Relaxed surfaces of BaSr2O3 (Immm)

Miller indices refer to the conventional cell with roughly a = 3.7 Å, b = 11.2 Å, c = 5.3 Å. A slab's termination, or an adsorbate's site, needn't be the most stable one. Unless it was free, the lattice is the bulk crystal's, which may come from another functional.

A (001) slab (5 Ba, 15 O and 10 Sr atoms), relaxed in r2SCAN+rVV10:
30
Lattice="3.7096 0 0 0 11.222 0 0 0 26.3596" pbc="T T F"
Ba 1.855 5.611 7.833
O 0 0 7.982
Sr 1.855 1.856 7.983
O 0 3.623 8.04
O 0 7.599 8.04
Sr 1.855 9.366 7.983
O 1.855 1.992 10.531
Sr 0 3.738 10.522
O 1.855 5.611 10.45
Sr 0 7.484 10.522
O 1.855 9.23 10.531
Ba 0 0 10.569
O 0 0 13.18
Sr 1.855 1.899 13.18
O 0 3.632 13.18
Ba 1.855 5.611 13.18
O 0 7.59 13.18
Sr 1.855 9.323 13.18
Ba 0 0 15.79
O 1.855 1.992 15.828
Sr 0 3.738 15.837
Sr 0 7.484 15.837
O 1.855 9.23 15.828
O 1.855 5.611 15.909
O 0 3.623 18.32
O 0 7.599 18.32
O 0 0 18.378
Sr 1.855 1.856 18.377
Sr 1.855 9.366 18.377
Ba 1.855 5.611 18.526

A (130) slab (5 Ba, 15 O and 10 Sr atoms), relaxed in r2SCAN+rVV10:
30
Lattice="5.2798 0 0 -2.6399 7.9023 0 0 0 26.5203" pbc="T T F"
Ba 0 5.259 7.852
O 0 2.514 8.045
O 2.64 0.049 8.142
Sr 2.64 2.56 8.086
O 2.64 5.195 8.124
Sr 2.64 7.9 8.091
O 2.64 7.797 10.526
O 2.64 2.579 10.609
O 0 5.342 10.63
Sr 2.64 5.259 10.605
Sr 0 7.854 10.616
Ba 0 2.654 10.655
O 2.64 5.161 13.139
Sr 0 5.261 13.233
Ba 0 0 13.26
O 2.64 0 13.26
Sr 2.64 2.642 13.287
O 0 2.741 13.381
Sr 2.64 0.048 15.904
Sr 0 2.644 15.915
O 2.64 2.56 15.89
Ba 2.64 5.248 15.865
O 0 5.324 15.912
O 0 0.105 15.995
Sr 0 0.003 18.43
O 0 2.707 18.396
Sr 0 5.342 18.434
O 0 7.853 18.379
O 2.64 5.389 18.475
Ba 2.64 2.643 18.668

A (010) slab (6 Ba, 18 O and 12 Sr atoms), relaxed in r2SCAN+rVV10:
36
Lattice="5.2798 0 0 0 7.4193 0 0 0 32.633" pbc="T T F"
Ba 2.64 1.854 7.997
O 0 1.854 8.228
Sr 0 0.104 9.857
O 2.64 0.141 9.91
Sr 0 3.605 9.858
O 2.64 3.568 9.908
O 0 5.563 11.429
Sr 2.64 5.562 11.438
O 0 1.855 11.581
Sr 2.64 1.856 11.702
Ba 0 3.742 13.533
O 2.64 3.729 13.514
Ba 0 7.381 13.522
O 2.64 7.407 13.519
Sr 2.64 1.852 15.398
Sr 2.64 5.566 15.381
O 0 1.849 15.49
O 0 5.569 15.531
O 2.64 0.006 17.143
O 2.64 3.705 17.102
Sr 0 0.003 17.236
Sr 0 3.708 17.252
O 0 1.867 19.114
Ba 2.64 1.893 19.111
O 0 5.545 19.119
Ba 2.64 5.532 19.1
Sr 0 -0.001 20.931
O 2.64 0 21.052
Sr 0 3.712 21.195
O 2.64 3.711 21.204
O 0 1.713 22.724
O 0 5.706 22.725
Sr 2.64 1.751 22.776
Sr 2.64 5.669 22.775
O 2.64 0.001 24.405
Ba 0 0.001 24.636

A (001) slab (7 Ba, 21 O and 14 Sr atoms), relaxed in r2SCAN+rVV10 with the first 18 atoms held:
42
Lattice="3.7096 0 0 0 11.222 0 0 0 31.6394" pbc="T T F"
O 0 0 13.18
Sr 1.855 1.888 13.18
O 0 3.61 13.18
Ba 1.855 5.611 13.18
O 0 7.612 13.18
Sr 1.855 9.334 13.18
Ba 0 0 15.82
O 1.855 2.001 15.82
Sr 0 3.723 15.82
O 1.855 5.611 15.82
Sr 0 7.499 15.82
O 1.855 9.221 15.82
O 0 0 18.46
Sr 1.855 1.888 18.46
O 0 3.61 18.46
Ba 1.855 5.611 18.46
O 0 7.612 18.46
Sr 1.855 9.334 18.46
Ba 1.855 5.611 7.829
O 0 0 7.98
Sr 1.855 1.856 7.979
O 0 3.622 8.039
O 0 7.6 8.039
Sr 1.855 9.366 7.979
O 1.855 5.611 10.441
O 1.855 1.989 10.528
Sr 0 3.736 10.52
Sr 0 7.486 10.52
O 1.855 9.233 10.528
Ba 0 0 10.565
Ba 0 0 21.075
O 1.855 1.989 21.112
Sr 0 3.736 21.119
Sr 0 7.486 21.119
O 1.855 9.233 21.112
O 1.855 5.611 21.198
O 0 3.622 23.6
O 0 7.6 23.6
O 0 0 23.659
Sr 1.855 1.856 23.66
Sr 1.855 9.366 23.66
Ba 1.855 5.611 23.81

A (130) slab (7 Ba, 21 O and 14 Sr atoms), relaxed in r2SCAN+rVV10 with the first 18 atoms held:
42
Lattice="5.2798 0 0 -2.6399 7.9023 0 0 0 31.7883" pbc="T T F"
O 2.64 5.175 13.168
Sr 0 5.256 13.248
Ba 0 0 13.26
O 2.64 0 13.26
Sr 2.64 2.646 13.272
O 0 2.727 13.352
O 2.64 2.563 15.802
Sr 2.64 0.034 15.906
Sr 0 2.644 15.882
O 0 5.29 15.894
Ba 2.64 5.29 15.894
O 0 0.115 15.986
O 0 7.853 18.436
Sr 0 0.032 18.516
O 0 2.678 18.528
Ba 2.64 2.678 18.528
Sr 0 5.324 18.54
O 2.64 5.405 18.62
Ba 0 5.261 7.854
O 0 2.515 8.032
O 2.64 0.048 8.14
Sr 2.64 2.561 8.078
O 2.64 5.201 8.129
Sr 2.64 7.897 8.088
O 2.64 7.796 10.523
O 2.64 2.586 10.594
Ba 0 2.654 10.643
O 0 5.343 10.637
Sr 2.64 5.261 10.61
Sr 0 7.854 10.616
Ba 2.64 0.024 21.146
O 0 0.092 21.195
Sr 0 2.726 21.172
O 0 5.237 21.151
Sr 2.64 5.32 21.179
O 2.64 2.784 21.265
O 0 2.63 23.648
Sr 0 0.117 23.71
Sr 2.64 2.683 23.7
O 2.64 5.38 23.659
O 2.64 0.163 23.756
Ba 0 5.32 23.935
